Relaxed structures from a DFT study of gaseous BClI; name: chloroiodoboron

They can include metastable forms and fragments. An ion may have rearranged or come apart. Learned potentials proposed many of the starting structures.

The neutral form of BClI (1 B, 1 Cl and 1 I atoms, doublet), relaxed in ωB97X-D3(BJ):
3
pbc="F F F"
B -0.515 0.282 0.018
Cl 0.21 0.723 -1.471
I 0.305 -1.005 1.453

The cation of BClI (1 B, 1 Cl and 1 I atoms, charge +1, singlet), relaxed in ωB97X-D3(BJ):
3
pbc="F F F"
B -0.003 0.06 -0.097
Cl -0.042 0.915 -1.468
I 0.045 -0.975 1.565

The anion of BClI (1 B, 1 Cl and 1 I atoms, charge -1, singlet), relaxed in ωB97X-D3(BJ):
3
pbc="F F F"
B -0.781 0.45 0.098
Cl 0.205 0.673 -1.454
I 0.576 -1.122 1.356
